Relaxed structures from a DFT study of these cases:
- dichlorobis(cyclopentadienyl)hafnium adsorbed on a full inhibitor layer of (dimethylamino)trimethylsilane (bound by SiMe3(NMe2) → SiC5H14N* + ½ H2; 2.0 per nm²) on bare W(110)
- the reaction HfCp2Cl2 → C10H9Cl2Hf* + H* (by C-H scission; HfCp2Cl2 = dichlorobis(cyclopentadienyl)hafnium) at a full inhibitor layer of (dimethylamino)trimethylsilane (bound by SiMe3(NMe2) → SiC5H14N* + ½ H2; 2.0 per nm²) on bare W(110)
- the reaction HfCp2Cl2 → Hf(C5H5)2Cl* + Cl* (HfCp2Cl2 = dichlorobis(cyclopentadienyl)hafnium) at a full inhibitor layer of (dimethylamino)trimethylsilane (bound by SiMe3(NMe2) → SiC5H14N* + ½ H2; 2.0 per nm²) on bare W(110)
- the reaction [C5H14NSi]* + HfCp2Cl2 → Cl* + [C5H14NSi]Hf(C5H5)2Cl* (HfCp2Cl2 = dichlorobis(cyclopentadienyl)hafnium) at a full inhibitor layer of (dimethylamino)trimethylsilane (bound by SiMe3(NMe2) → SiC5H14N* + ½ H2; 2.0 per nm²) on bare W(110)
- dichlorobis(cyclopentadienyl)hafnium adsorbed on a full inhibitor layer of (dimethylamino)trimethylsilane (bound by SiMe3(NMe2) → SiC5H14N* + ½ H2; 2.0 per nm²), less one molecule per cell, on bare W(110)
- the reaction HfCp2Cl2 → Hf(C5H5)2Cl* + Cl* (HfCp2Cl2 = dichlorobis(cyclopentadienyl)hafnium) at a full inhibitor layer of (dimethylamino)trimethylsilane (bound by SiMe3(NMe2) → SiC5H14N* + ½ H2; 2.0 per nm²), less one molecule per cell, on bare W(110)

They can include metastable forms and reference structures, such as a clean host or a free molecule. Learned potentials proposed many of the starting structures, and made any amorphous part.

A slab (C15H42N3Si3W84), relaxed in r2SCAN+rVV10 with the first 42 atoms held:
147
Lattice="12.9382 0 0 -5.9863 11.47 0 0 0 25" pbc="T T F"
W 3.862 0.273 6
W 11.586 0.819 6
W 6.373 1.365 6
W 1.159 1.912 6
W 8.883 2.458 6
W 3.669 3.004 6
W -1.545 3.55 6
W 6.179 4.096 6
W 0.965 4.643 6
W 8.69 5.189 6
W 3.476 5.735 6
W -1.738 6.281 6
W 5.986 6.827 6
W 0.772 7.374 6
W 8.497 7.92 6
W 3.283 8.466 6
W -1.931 9.012 6
W 5.793 9.558 6
W 0.579 10.104 6
W -4.635 10.651 6
W 3.09 11.197 6
W 0 0 8.235
W 7.724 0.546 8.235
W 2.51 1.092 8.235
W 10.235 1.639 8.235
W 5.021 2.185 8.235
W -0.193 2.731 8.235
W 7.531 3.277 8.235
W 2.317 3.823 8.235
W 10.042 4.37 8.235
W 4.828 4.916 8.235
W -0.386 5.462 8.235
W 7.338 6.008 8.235
W 2.124 6.554 8.235
W -3.09 7.101 8.235
W 4.635 7.647 8.235
W -0.579 8.193 8.235
W 7.145 8.739 8.235
W 1.931 9.285 8.235
W -3.283 9.832 8.235
W 4.441 10.378 8.235
W -0.772 10.924 8.235
W 3.864 0.271 10.467
W 11.588 0.825 10.472
W 6.363 1.366 10.46
W 1.163 1.92 10.478
W 8.875 2.454 10.478
W 3.664 2.988 10.477
W -1.543 3.55 10.452
W 6.19 4.117 10.485
W 0.961 4.64 10.476
W 8.679 5.189 10.487
W 3.478 5.72 10.461
W -1.742 6.278 10.484
W 5.989 6.824 10.485
W 0.772 7.375 10.464
W 8.486 7.902 10.485
W 3.287 8.468 10.476
W -1.933 9.017 10.464
W 5.801 9.552 10.454
W 0.586 10.113 10.483
W -4.629 10.669 10.473
W 3.086 11.202 10.484
W 0.015 0.039 12.609
W 10.28 1.689 12.618
W 5.048 2.169 12.618
W 7.505 3.247 12.631
W 4.78 4.901 12.612
W -0.416 5.509 12.624
W 2.105 6.576 12.632
W -3.077 7.138 12.633
W 4.609 7.648 12.597
W 7.144 8.779 12.596
W 1.907 9.24 12.649
W -3.261 9.816 12.611
W 4.414 10.363 12.646
W -0.718 10.905 12.613
W 7.786 0.534 12.729
W 2.537 1.07 12.731
W -0.179 2.724 12.695
W 2.278 3.866 12.655
W 10.031 4.412 12.662
W -0.571 8.201 12.652
W 7.313 6.04 12.856
C 9.428 0.387 14.381
C 8.376 4.378 14.377
H 10.179 1.257 14.557
H 7.942 3.348 14.638
C 0.819 3.39 14.599
H 9.498 4.226 14.605
H 4.136 10.951 14.568
H 1.849 3.884 14.69
H 4.942 7.496 15.037
H 6.856 8.863 14.977
H 6.712 11.262 15.026
N 2.626 1.126 15.1
H 4.684 1.564 15.056
H 0.215 4.151 15.116
N 6.912 6.762 15.215
H 5.043 5.75 15.328
H -3.961 10.566 15.265
H 3.654 2.975 15.371
H 8.469 8.192 15.367
H -2.215 10.844 15.389
H 3.593 9.205 15.505
C 3.782 1.914 15.58
C 5.489 6.711 15.581
C 7.405 8.101 15.568
Si 1.084 1.89 15.675
C -3.198 11.235 15.668
C -0.184 0.531 15.843
Si 7.877 5.403 15.845
H 0.335 11.427 15.77
H 11.764 0.974 15.921
H 6.573 1.704 15.854
H -2.848 6.511 16.025
Si 8.704 0.49 16.154
C 6.867 0.749 16.288
H 9.574 2.839 16.361
H 5.951 3.965 16.463
H 7.2 8.335 16.623
C 3.711 9.316 16.585
H 3.944 1.759 16.654
C 9.394 6.033 16.72
H 5.352 6.911 16.653
H 4.786 9.241 16.821
H -3.268 11.258 16.766
H 6.96 11.437 16.764
C 9.51 1.965 17.014
C 6.787 4.421 17
H 3.212 8.452 17.048
N 3.142 10.55 17.055
H 9.916 5.188 17.177
H 6.579 0.741 17.346
H 10.522 1.725 17.349
C 1.347 2.486 17.442
H 2.022 3.342 17.501
H 7.356 3.617 17.467
H 9.152 6.743 17.514
H 0.38 2.807 17.842
H 6.377 5.049 17.794
H 8.946 2.26 17.904
H 1.724 1.703 18.106
C 3.071 10.615 18.499
H 8.592 0.074 18.833
H 2.477 9.784 18.902
H 4.069 10.563 18.961

A slab (C25Cl2H52HfN3Si3W84), relaxed in r2SCAN+rVV10 with the first 42 atoms held:
170
Lattice="12.9382 0 0 -5.9863 11.47 0 0 0 30" pbc="T T F"
W 3.862 0.273 6
W 11.586 0.819 6
W 6.373 1.365 6
W 1.159 1.912 6
W 8.883 2.458 6
W 3.669 3.004 6
W -1.545 3.55 6
W 6.179 4.096 6
W 0.965 4.643 6
W 8.69 5.189 6
W 3.476 5.735 6
W -1.738 6.281 6
W 5.986 6.827 6
W 0.772 7.374 6
W 8.497 7.92 6
W 3.283 8.466 6
W -1.931 9.012 6
W 5.793 9.558 6
W 0.579 10.104 6
W -4.635 10.651 6
W 3.09 11.197 6
W 0 0 8.235
W 7.724 0.546 8.235
W 2.51 1.092 8.235
W 10.235 1.639 8.235
W 5.021 2.185 8.235
W -0.193 2.731 8.235
W 7.531 3.277 8.235
W 2.317 3.823 8.235
W 10.042 4.37 8.235
W 4.828 4.916 8.235
W -0.386 5.462 8.235
W 7.338 6.008 8.235
W 2.124 6.554 8.235
W -3.09 7.101 8.235
W 4.635 7.647 8.235
W -0.579 8.193 8.235
W 7.145 8.739 8.235
W 1.931 9.285 8.235
W -3.283 9.832 8.235
W 4.441 10.378 8.235
W -0.772 10.924 8.235
W -1.546 3.548 10.442
W 5.803 9.559 10.443
W 3.875 0.272 10.471
W 11.59 0.825 10.476
W 6.373 1.37 10.455
W 1.164 1.92 10.474
W 8.876 2.454 10.48
W 3.668 2.99 10.471
W 6.189 4.118 10.489
W 0.965 4.651 10.481
W 8.682 5.189 10.473
W 3.473 5.72 10.457
W -1.742 6.291 10.483
W 5.983 6.826 10.484
W 0.768 7.379 10.488
W 8.483 7.905 10.479
W 3.283 8.462 10.487
W -1.936 9.018 10.457
W 0.586 10.11 10.492
W -4.624 10.672 10.474
W 3.079 11.196 10.495
W 0.026 0.017 12.624
W 10.294 1.689 12.618
W 5.074 2.176 12.612
W 7.519 3.27 12.638
W 2.278 3.829 12.629
W 4.754 4.893 12.622
W -3.143 7.174 12.614
W 4.627 7.672 12.561
W 7.14 8.78 12.594
W -3.27 9.829 12.604
W 4.436 10.369 12.65
W -0.72 10.937 12.582
W 7.793 0.562 12.736
W 2.564 1.062 12.714
W -0.166 2.715 12.703
W 10.026 4.395 12.656
W -0.44 5.44 12.673
W 2.099 6.584 12.73
W -0.552 8.233 12.731
W 7.269 6.04 12.829
W 1.935 9.275 12.783
H -2.137 5.76 13.694
C 0.25 6.559 14.333
C 9.458 0.444 14.401
C 8.45 4.398 14.408
H 10.306 1.245 14.521
C 0.916 3.254 14.613
H 9.544 4.141 14.625
H 4.073 10.941 14.57
H 7.933 3.429 14.712
H 1.956 3.72 14.68
H 4.575 5.588 14.784
C 1.667 6.59 14.843
C -0.332 7.837 14.911
C 2.05 8.032 14.886
C 0.785 8.83 14.864
H 6.852 11.114 14.914
H 4.786 1.564 15.001
N 2.739 1.051 15.074
H 0.326 4.013 15.135
N 6.553 6.268 15.138
H -1.38 8.074 15.052
H 5.76 4.299 15.237
H -3.611 7.724 15.189
H 5.225 7.897 15.167
H -3.794 10.471 15.195
H 2.237 5.773 15.26
H -2.051 10.802 15.273
H 3.703 2.922 15.402
C 5.455 5.328 15.425
H 6.923 8.338 15.372
H 2.932 8.383 15.402
H 0.726 9.782 15.371
C 3.878 1.86 15.558
C 6.169 7.59 15.634
C -3.037 11.155 15.595
Si 1.184 1.763 15.68
C -0.041 0.358 15.759
Si 8.084 5.63 15.763
H 6.451 0.308 15.942
H 11.892 0.745 15.914
H 4.536 9.75 15.931
H 6.793 2.02 15.968
C -3.648 7.014 16.025
Si 8.892 0.741 16.2
H 9.896 3.072 16.246
H -2.654 6.592 16.189
C 7.066 1.068 16.427
H 5.092 5.428 16.455
H 4.07 1.672 16.623
H -5.773 11.211 16.629
H 6.022 7.575 16.724
H -3.081 11.14 16.694
C 9.826 2.21 16.909
Hf 0.584 7.106 16.892
H -3.932 7.568 16.927
H -1.429 9.5 16.979
C 4.329 9.866 16.996
H 10.849 1.933 17.173
Cl -0.695 5.094 17.157
N 3.292 10.85 17.227
H 7.259 3.929 17.435
H 4.025 8.889 17.395
H 6.798 1.111 17.487
C 1.44 2.261 17.472
C 7.787 4.884 17.454
H 5.277 10.141 17.484
H 2.05 3.161 17.579
H 1.151 10.038 17.602
Cl 2.736 6.237 17.736
C -0.827 8.979 17.707
H 9.344 2.54 17.832
H 0.468 2.488 17.917
H 8.74 4.737 17.966
C 0.524 9.275 18.039
H 1.892 1.46 18.066
H 7.196 5.582 18.056
H -2.194 7.39 18.448
C -1.237 7.883 18.492
C 3.198 11.134 18.654
H 8.343 0.323 18.877
H 10.099 0.137 19.042
C 0.927 8.36 19.04
H 3.046 10.207 19.216
C -0.149 7.49 19.303
H 1.906 8.294 19.482
H -0.132 6.644 19.972

A slab (C25Cl2H52HfN3Si3W84), relaxed in r2SCAN+rVV10 with the first 42 atoms held:
170
Lattice="12.9382 0 0 -5.9863 11.47 0 0 0 30" pbc="T T F"
W 3.862 0.273 6
W 11.586 0.819 6
W 6.373 1.365 6
W 1.159 1.912 6
W 8.883 2.458 6
W 3.669 3.004 6
W -1.545 3.55 6
W 6.179 4.096 6
W 0.965 4.643 6
W 8.69 5.189 6
W 3.476 5.735 6
W -1.738 6.281 6
W 5.986 6.827 6
W 0.772 7.374 6
W 8.497 7.92 6
W 3.283 8.466 6
W -1.931 9.012 6
W 5.793 9.558 6
W 0.579 10.104 6
W -4.635 10.651 6
W 3.09 11.197 6
W 0 0 8.235
W 7.724 0.546 8.235
W 2.51 1.092 8.235
W 10.235 1.639 8.235
W 5.021 2.185 8.235
W -0.193 2.731 8.235
W 7.531 3.277 8.235
W 2.317 3.823 8.235
W 10.042 4.37 8.235
W 4.828 4.916 8.235
W -0.386 5.462 8.235
W 7.338 6.008 8.235
W 2.124 6.554 8.235
W -3.09 7.101 8.235
W 4.635 7.647 8.235
W -0.579 8.193 8.235
W 7.145 8.739 8.235
W 1.931 9.285 8.235
W -3.283 9.832 8.235
W 4.441 10.378 8.235
W -0.772 10.924 8.235
W 5.801 9.555 10.446
W 3.875 0.273 10.47
W 11.59 0.827 10.473
W 6.371 1.367 10.454
W 1.165 1.924 10.474
W 8.878 2.457 10.479
W 3.666 2.985 10.47
W -1.549 3.55 10.453
W 6.188 4.119 10.483
W 0.963 4.65 10.483
W 8.676 5.187 10.484
W 3.475 5.721 10.453
W -1.742 6.288 10.486
W 5.983 6.829 10.483
W 0.767 7.377 10.486
W 8.484 7.904 10.476
W 3.282 8.46 10.49
W -1.933 9.019 10.452
W 0.587 10.109 10.49
W -4.623 10.673 10.469
W 3.081 11.195 10.495
W 0.025 0.033 12.603
W 10.296 1.693 12.62
W 5.064 2.178 12.616
W 7.503 3.268 12.629
W 2.295 3.835 12.631
W 4.779 4.891 12.6
W -3.121 7.162 12.604
W 4.634 7.645 12.577
W 7.153 8.792 12.584
W -3.254 9.825 12.595
W 4.44 10.365 12.645
W -0.716 10.939 12.583
W 7.797 0.559 12.73
W 2.55 1.054 12.722
W -0.163 2.715 12.712
W 10.006 4.41 12.694
W -0.446 5.43 12.684
W 2.099 6.578 12.72
W -0.549 8.227 12.729
W 1.935 9.278 12.78
W 7.277 6.034 12.855
H -2.151 5.764 13.741
C 0.264 6.56 14.326
C 9.48 0.424 14.382
C 8.268 4.41 14.404
H 10.352 1.197 14.503
C 0.939 3.296 14.613
H 4.07 10.904 14.556
H 7.855 3.378 14.668
H 1.987 3.751 14.677
H 9.38 4.302 14.656
C 1.68 6.622 14.838
C 0.742 8.84 14.845
H 4.932 7.747 14.888
C -0.354 7.823 14.892
C 2.027 8.076 14.882
H 6.932 8.952 14.913
H 4.767 1.392 15
N 2.691 1.025 15.082
H 0.362 4.072 15.126
H -1.402 8.015 15.099
H 6.602 11.36 15.055
N 6.817 6.852 15.173
H -4 10.505 15.228
H -2.236 10.683 15.225
H 2.273 5.822 15.257
H 4.869 5.995 15.266
H 0.663 9.798 15.331
H 3.782 2.828 15.375
H 8.471 8.163 15.363
H 2.896 8.452 15.404
C 5.385 6.928 15.484
C 7.398 8.153 15.529
C 3.886 1.759 15.554
C -3.173 11.117 15.596
Si 1.195 1.836 15.726
Si 7.64 5.419 15.842
C -0.121 0.53 15.921
H 6.732 1.843 15.901
H 4.562 9.722 15.934
H 6.506 0.114 16.001
H 10.248 2.903 15.965
Si 8.92 0.76 16.172
H 11.883 1.016 16.21
H 5.655 3.977 16.203
H -3.127 6.512 16.328
C 7.078 0.945 16.414
H 5.221 7.188 16.537
H 4.066 1.581 16.622
H 7.17 8.418 16.572
H -3.166 11.101 16.697
H -5.816 11.339 16.744
C 9.706 2.375 16.755
C 6.395 4.459 16.846
C 9.028 6.029 16.916
Hf 0.64 7.184 16.885
H -1.097 9.797 16.869
C 4.385 9.871 17.001
H 8.957 3.057 17.159
Cl -0.592 5.164 17.195
N 3.481 10.97 17.244
H 6.886 3.679 17.431
H 3.983 8.936 17.418
H 6.827 1.04 17.476
C 1.563 2.376 17.485
H 2.214 3.251 17.538
H 5.859 5.108 17.542
H 9.504 5.209 17.453
H 5.366 10.042 17.47
H 10.423 2.184 17.558
C -0.62 9.198 17.628
Cl 2.783 6.31 17.733
H 8.65 6.744 17.652
H 1.456 10.035 17.699
H 0.623 2.655 17.969
H 2.01 1.572 18.078
C 0.722 9.334 18.073
H -2.211 7.75 18.193
C -1.214 8.135 18.337
C 3.428 11.285 18.663
H 8.681 0.597 18.87
H 10.389 0.159 19.041
C 0.932 8.366 19.085
C -0.251 7.618 19.236
H 3.141 10.403 19.247
H 1.857 8.191 19.608
H -0.386 6.768 19.885

A slab (C15H42N3Si3W84), relaxed in r2SCAN+rVV10 with the first 42 atoms held:
147
Lattice="12.9382 0 0 -5.9863 11.47 0 0 0 25" pbc="T T F"
W 3.862 0.273 6
W 11.586 0.819 6
W 6.373 1.365 6
W 1.159 1.912 6
W 8.883 2.458 6
W 3.669 3.004 6
W -1.545 3.55 6
W 6.179 4.096 6
W 0.965 4.643 6
W 8.69 5.189 6
W 3.476 5.735 6
W -1.738 6.281 6
W 5.986 6.827 6
W 0.772 7.374 6
W 8.497 7.92 6
W 3.283 8.466 6
W -1.931 9.012 6
W 5.793 9.558 6
W 0.579 10.104 6
W -4.635 10.651 6
W 3.09 11.197 6
W 0 0 8.235
W 7.724 0.546 8.235
W 2.51 1.092 8.235
W 10.235 1.639 8.235
W 5.021 2.185 8.235
W -0.193 2.731 8.235
W 7.531 3.277 8.235
W 2.317 3.823 8.235
W 10.042 4.37 8.235
W 4.828 4.916 8.235
W -0.386 5.462 8.235
W 7.338 6.008 8.235
W 2.124 6.554 8.235
W -3.09 7.101 8.235
W 4.635 7.647 8.235
W -0.579 8.193 8.235
W 7.145 8.739 8.235
W 1.931 9.285 8.235
W -3.283 9.832 8.235
W 4.441 10.378 8.235
W -0.772 10.924 8.235
W 3.864 0.271 10.468
W 11.588 0.825 10.472
W 6.364 1.366 10.461
W 1.163 1.92 10.478
W 8.875 2.454 10.478
W 3.664 2.988 10.477
W -1.543 3.55 10.451
W 6.19 4.117 10.485
W 0.961 4.641 10.475
W 8.679 5.188 10.486
W 3.477 5.72 10.459
W -1.742 6.278 10.484
W 5.989 6.825 10.485
W 0.771 7.375 10.465
W 8.486 7.902 10.486
W 3.287 8.468 10.475
W -1.933 9.016 10.464
W 5.801 9.553 10.454
W 0.586 10.113 10.483
W -4.629 10.669 10.474
W 3.086 11.202 10.484
W 0.016 0.039 12.61
W 10.28 1.688 12.617
W 5.048 2.168 12.618
W 7.504 3.246 12.631
W 4.779 4.901 12.61
W -0.416 5.509 12.624
W 2.105 6.577 12.63
W -3.078 7.138 12.633
W 4.608 7.65 12.594
W 7.143 8.779 12.599
W 1.907 9.24 12.647
W -3.262 9.816 12.612
W 4.414 10.364 12.646
W -0.719 10.905 12.613
W 7.786 0.533 12.73
W 2.537 1.07 12.734
W -0.179 2.724 12.694
W 2.278 3.868 12.654
W 10.032 4.41 12.661
W -0.572 8.201 12.652
W 7.314 6.039 12.856
C 9.429 0.386 14.381
C 8.384 4.373 14.375
H 10.176 1.26 14.559
H 7.946 3.345 14.638
C 0.815 3.394 14.6
H 9.506 4.217 14.603
H 4.146 10.955 14.566
H 1.839 3.897 14.691
H 4.908 7.424 15.044
H 6.794 8.841 14.971
H 6.722 11.27 15.024
N 2.634 1.139 15.103
H 4.693 1.576 15.054
H 0.203 4.151 15.115
N 6.901 6.744 15.217
H 5.061 5.68 15.32
H -3.96 10.586 15.309
H 3.664 2.992 15.354
H 8.422 8.21 15.375
H -2.21 10.852 15.373
H 3.626 9.206 15.475
C 3.791 1.933 15.574
C 5.479 6.652 15.582
C 7.359 8.095 15.568
Si 1.09 1.898 15.679
C -3.18 11.253 15.68
C -0.173 0.533 15.846
Si 7.897 5.405 15.843
H 0.342 11.391 15.786
H 11.773 0.97 15.935
H 6.572 1.671 15.87
H -2.844 6.552 15.975
Si 8.711 0.468 16.158
C 6.873 0.716 16.3
H 9.596 2.808 16.361
H 6.006 3.934 16.504
H 7.141 8.328 16.622
C 3.718 9.289 16.56
H 3.953 1.79 16.651
C 9.42 6.062 16.684
H 5.337 6.837 16.656
H 4.784 9.186 16.823
H -3.215 11.289 16.779
H -5.958 11.432 16.761
C 9.517 1.942 17.022
C 6.84 4.414 17.022
H 3.188 8.425 16.989
N 3.169 10.525 17.045
H 9.967 5.226 17.13
H 6.592 0.707 17.36
H 10.524 1.697 17.365
C 1.353 2.498 17.445
H 2.046 3.339 17.504
H 7.433 3.627 17.487
H 9.181 6.766 17.484
H 0.39 2.844 17.834
H 6.429 5.039 17.818
H 8.947 2.246 17.903
H 1.706 1.711 18.117
C 3.125 10.574 18.491
H 8.648 0.028 18.843
H 2.54 9.737 18.895
H 4.132 10.518 18.932

A slab (C25Cl2H52HfN3Si3W84), relaxed in r2SCAN+rVV10 with the first 42 atoms held:
170
Lattice="12.9382 0 0 -5.9863 11.47 0 0 0 30" pbc="T T F"
W 3.862 0.273 6
W 11.586 0.819 6
W 6.373 1.365 6
W 1.159 1.912 6
W 8.883 2.458 6
W 3.669 3.004 6
W -1.545 3.55 6
W 6.179 4.096 6
W 0.965 4.643 6
W 8.69 5.189 6
W 3.476 5.735 6
W -1.738 6.281 6
W 5.986 6.827 6
W 0.772 7.374 6
W 8.497 7.92 6
W 3.283 8.466 6
W -1.931 9.012 6
W 5.793 9.558 6
W 0.579 10.104 6
W -4.635 10.651 6
W 3.09 11.197 6
W 0 0 8.235
W 7.724 0.546 8.235
W 2.51 1.092 8.235
W 10.235 1.639 8.235
W 5.021 2.185 8.235
W -0.193 2.731 8.235
W 7.531 3.277 8.235
W 2.317 3.823 8.235
W 10.042 4.37 8.235
W 4.828 4.916 8.235
W -0.386 5.462 8.235
W 7.338 6.008 8.235
W 2.124 6.554 8.235
W -3.09 7.101 8.235
W 4.635 7.647 8.235
W -0.579 8.193 8.235
W 7.145 8.739 8.235
W 1.931 9.285 8.235
W -3.283 9.832 8.235
W 4.441 10.378 8.235
W -0.772 10.924 8.235
W 5.803 9.56 10.443
W 3.872 0.27 10.476
W 11.597 0.838 10.485
W 6.368 1.374 10.468
W 1.171 1.917 10.477
W 8.877 2.457 10.49
W 3.661 2.981 10.476
W -1.551 3.548 10.453
W 6.179 4.112 10.479
W 0.954 4.623 10.494
W 8.679 5.186 10.489
W 3.468 5.724 10.462
W -1.749 6.265 10.478
W 5.98 6.834 10.457
W 0.767 7.372 10.46
W 8.491 7.911 10.473
W 3.275 8.459 10.467
W -1.934 9.017 10.466
W 0.585 10.111 10.482
W -4.622 10.677 10.478
W 3.083 11.199 10.467
W 0.031 0.021 12.611
W 10.27 1.649 12.609
W 5.081 2.155 12.615
W 2.307 3.809 12.647
W 4.839 4.911 12.579
W -0.458 5.458 12.595
W -3.115 7.106 12.625
W 4.611 7.662 12.58
W -0.599 8.183 12.618
W 7.133 8.765 12.596
W 1.899 9.215 12.645
W -3.268 9.817 12.614
W 4.413 10.353 12.62
W -0.721 10.905 12.625
W 7.785 0.499 12.726
W 7.558 3.249 12.662
W 9.97 4.392 12.723
W 7.309 6.072 12.738
W 2.143 6.558 12.672
W 2.527 1.117 12.771
W -0.202 2.73 12.815
C 9.389 0.313 14.441
H 4.13 10.885 14.539
H 10.134 1.158 14.644
C 8.894 3.784 14.646
H 7.871 3.272 14.69
Cl 2.224 5.282 14.848
H 2.862 8.865 14.795
C -0.068 2.846 15.015
H 6.933 10.789 15.022
N 2.564 1.114 15.146
H 4.549 1.848 15.145
H 5.051 5.947 15.102
N 7.155 6.108 15.143
H 9.509 3.036 15.161
H 1.2 9.414 15.227
H -3.706 10.473 15.233
H 0.254 3.838 15.35
H 5.895 4.399 15.314
H -2.719 7.117 15.278
H 6.244 8.006 15.258
H -2.027 11.017 15.295
H -1.086 2.708 15.412
H 8.013 8.039 15.359
H 3.317 3.076 15.492
H 6.265 0.615 15.611
C 5.905 5.455 15.594
C 2.13 9.001 15.625
C -3.039 11.24 15.639
C 3.6 2.04 15.664
C 7.122 7.491 15.67
Si 0.923 1.544 15.848
Si 8.604 5.219 15.775
C 6.916 11.413 15.932
H 1.927 7.979 15.982
H 4.746 9.912 16.017
H 11.862 0.212 16.112
C -2.922 6.391 16.074
Si 8.655 0.186 16.202
H 7.133 2.018 16.161
H -2.01 5.793 16.185
H -0.568 7.744 16.313
C 6.978 0.954 16.361
H -0.279 10.381 16.4
H 3.764 1.874 16.738
H 5.78 5.545 16.682
N 2.705 9.857 16.696
H -3.062 11.196 16.739
H 7.052 7.492 16.77
H 4.278 8.424 16.794
C 4.154 9.502 16.837
H 7.253 10.775 16.755
H 10.034 2.047 17.013
H -3.088 6.943 17.005
H 3.399 6.556 17.069
C -0.586 8.346 17.211
C -0.434 9.754 17.258
H 6.577 0.861 17.371
C 9.72 1.095 17.449
H 7.416 3.824 17.532
C 8.177 4.606 17.51
C 1.25 2.054 17.636
H 1.756 3.021 17.696
H 10.618 0.575 17.777
H 4.539 9.878 17.783
H 1.048 5.669 17.885
H 9.082 4.191 17.965
C 2.982 6.742 18.048
H 0.28 2.165 18.132
H 1.832 1.33 18.214
H 7.84 5.421 18.158
H 9.123 1.315 18.336
C 1.732 6.253 18.484
C -0.81 7.899 18.53
Hf 1.519 8.749 18.453
C -0.54 10.172 18.595
H -0.992 6.878 18.824
H -0.434 11.179 18.966
C 3.571 7.46 19.12
H 4.525 7.961 19.112
C -0.741 9.02 19.398
C 1.557 6.653 19.835
Cl 2.324 10.514 19.898
C 2.689 7.394 20.224
H 0.704 6.435 20.458
H -0.851 9.008 20.472
H 2.843 7.863 21.182

A slab (C25Cl2H52HfN3Si3W84), relaxed in r2SCAN+rVV10 with the first 42 atoms held:
170
Lattice="12.9382 0 0 -5.9863 11.47 0 0 0 30" pbc="T T F"
W 3.862 0.273 6
W 11.586 0.819 6
W 6.373 1.365 6
W 1.159 1.912 6
W 8.883 2.458 6
W 3.669 3.004 6
W -1.545 3.55 6
W 6.179 4.096 6
W 0.965 4.643 6
W 8.69 5.189 6
W 3.476 5.735 6
W -1.738 6.281 6
W 5.986 6.827 6
W 0.772 7.374 6
W 8.497 7.92 6
W 3.283 8.466 6
W -1.931 9.012 6
W 5.793 9.558 6
W 0.579 10.104 6
W -4.635 10.651 6
W 3.09 11.197 6
W 0 0 8.235
W 7.724 0.546 8.235
W 2.51 1.092 8.235
W 10.235 1.639 8.235
W 5.021 2.185 8.235
W -0.193 2.731 8.235
W 7.531 3.277 8.235
W 2.317 3.823 8.235
W 10.042 4.37 8.235
W 4.828 4.916 8.235
W -0.386 5.462 8.235
W 7.338 6.008 8.235
W 2.124 6.554 8.235
W -3.09 7.101 8.235
W 4.635 7.647 8.235
W -0.579 8.193 8.235
W 7.145 8.739 8.235
W 1.931 9.285 8.235
W -3.283 9.832 8.235
W 4.441 10.378 8.235
W -0.772 10.924 8.235
W 3.874 0.272 10.472
W 11.594 0.826 10.476
W 6.374 1.38 10.47
W 1.168 1.917 10.479
W 8.882 2.459 10.49
W 3.668 2.988 10.475
W -1.547 3.548 10.456
W 6.18 4.114 10.476
W 0.959 4.637 10.488
W 8.678 5.184 10.481
W 3.471 5.72 10.47
W -1.75 6.271 10.479
W 5.977 6.83 10.47
W 0.766 7.37 10.472
W 8.488 7.906 10.474
W 3.281 8.462 10.468
W -1.935 9.02 10.462
W 5.804 9.552 10.451
W 0.583 10.114 10.477
W -4.621 10.669 10.474
W 3.087 11.206 10.472
W 0.04 0.024 12.614
W 10.306 1.665 12.621
W 5.085 2.176 12.619
W 4.778 4.913 12.615
W -0.477 5.432 12.61
W -3.135 7.09 12.609
W 4.574 7.675 12.606
W 7.124 8.773 12.606
W 1.935 9.286 12.63
W -3.264 9.802 12.611
W 4.429 10.366 12.642
W -0.699 10.899 12.614
W 7.802 0.525 12.731
W 2.564 1.055 12.726
W -0.157 2.714 12.722
W 7.553 3.266 12.66
W 2.295 3.832 12.653
W 9.989 4.395 12.731
W 7.288 6.064 12.728
W 2.12 6.581 12.666
W -0.572 8.218 12.656
C 9.425 0.389 14.441
H 4.156 10.953 14.543
H 10.192 1.237 14.612
C 0.883 3.322 14.64
C 8.902 3.827 14.647
Cl 0.338 6.672 14.616
H 7.853 3.365 14.679
H 1.889 3.87 14.705
H 2.609 8.758 14.907
H 4.77 1.594 15.017
N 2.724 1.095 15.113
H 5.057 5.879 15.121
N 7.153 6.128 15.141
H 6.868 11.199 15.062
H 9.477 3.062 15.18
H 0.249 4.049 15.161
H -2.719 7.21 15.186
H 6.19 7.999 15.232
H 7.958 8.084 15.3
H 1.172 9.796 15.25
H -3.86 10.535 15.288
H -2.114 10.807 15.312
H 3.708 2.963 15.391
H 5.965 4.378 15.38
C 3.871 1.902 15.576
C 5.934 5.442 15.626
C 7.088 7.518 15.64
H 6.377 0.69 15.688
Si 1.19 1.84 15.706
Si 8.636 5.287 15.75
C 1.977 9.21 15.705
C -3.075 11.202 15.657
C -0.077 0.482 15.867
H 11.869 0.93 15.892
C -2.924 6.513 16.011
H 4.821 10.106 16.003
H 7.233 2.137 16.121
Si 8.758 0.306 16.222
H -1.999 5.951 16.177
H 1.481 8.321 16.166
C 7.095 1.09 16.402
H 3.013 6.563 16.4
H 4.28 8.503 16.429
H 4.065 1.735 16.645
H 5.813 5.565 16.711
H 7.04 7.543 16.741
H -0.987 8.156 16.67
C 4.205 9.549 16.711
N 2.767 9.984 16.677
H -0.29 10.713 16.795
H -3.086 11.209 16.758
H -5.905 11.41 16.808
H -3.135 7.106 16.908
H 10.157 2.114 17.143
H 6.711 1.064 17.422
C 9.847 1.128 17.503
C 1.467 2.42 17.482
H 2.138 3.28 17.548
C 8.273 4.704 17.513
H 0.678 5.851 17.457
C 2.761 6.625 17.452
H 7.53 3.908 17.572
C -0.729 8.692 17.573
C -0.354 10.055 17.641
H 4.6 9.7 17.714
H 10.743 0.573 17.77
H 0.502 2.729 17.898
H 9.198 4.319 17.953
C 1.519 6.245 18.011
H 1.855 1.631 18.133
H 7.937 5.527 18.152
H 9.262 1.274 18.414
H 4.595 7.457 18.415
Hf 1.647 8.715 18.35
C 3.587 7.087 18.504
C -0.735 8.187 18.889
C -0.101 10.385 18.984
H -1.006 7.182 19.171
C 1.596 6.44 19.415
H 0.243 11.334 19.361
C 2.866 6.966 19.715
C -0.309 9.217 19.764
Cl 2.905 10.099 19.905
H 0.823 6.222 20.134
H 3.22 7.255 20.691
H -0.184 9.141 20.834
